Relaxed surfaces of HfSc (P4/nmm)

Miller indices refer to the conventional cell with roughly a = 3.2 Å, c = 9.1 Å. A slab's termination, or an adsorbate's site, needn't be the most stable one. Unless it was free, the lattice is the bulk crystal's, which may come from another functional.

A (001) slab (4 Hf and 4 Sc atoms), relaxed in r2SCAN+D4:
8
Lattice="3.1838 0 0 0 3.1838 0 0 0 30.8886" pbc="T T F"
Sc 2.388 2.388 7.611
Hf 0.796 0.796 9.733
Hf 2.388 2.388 11.941
Sc 0.796 0.796 14.169
Sc 2.388 2.388 16.72
Hf 0.796 0.796 18.948
Hf 2.388 2.388 21.155
Sc 0.796 0.796 23.278
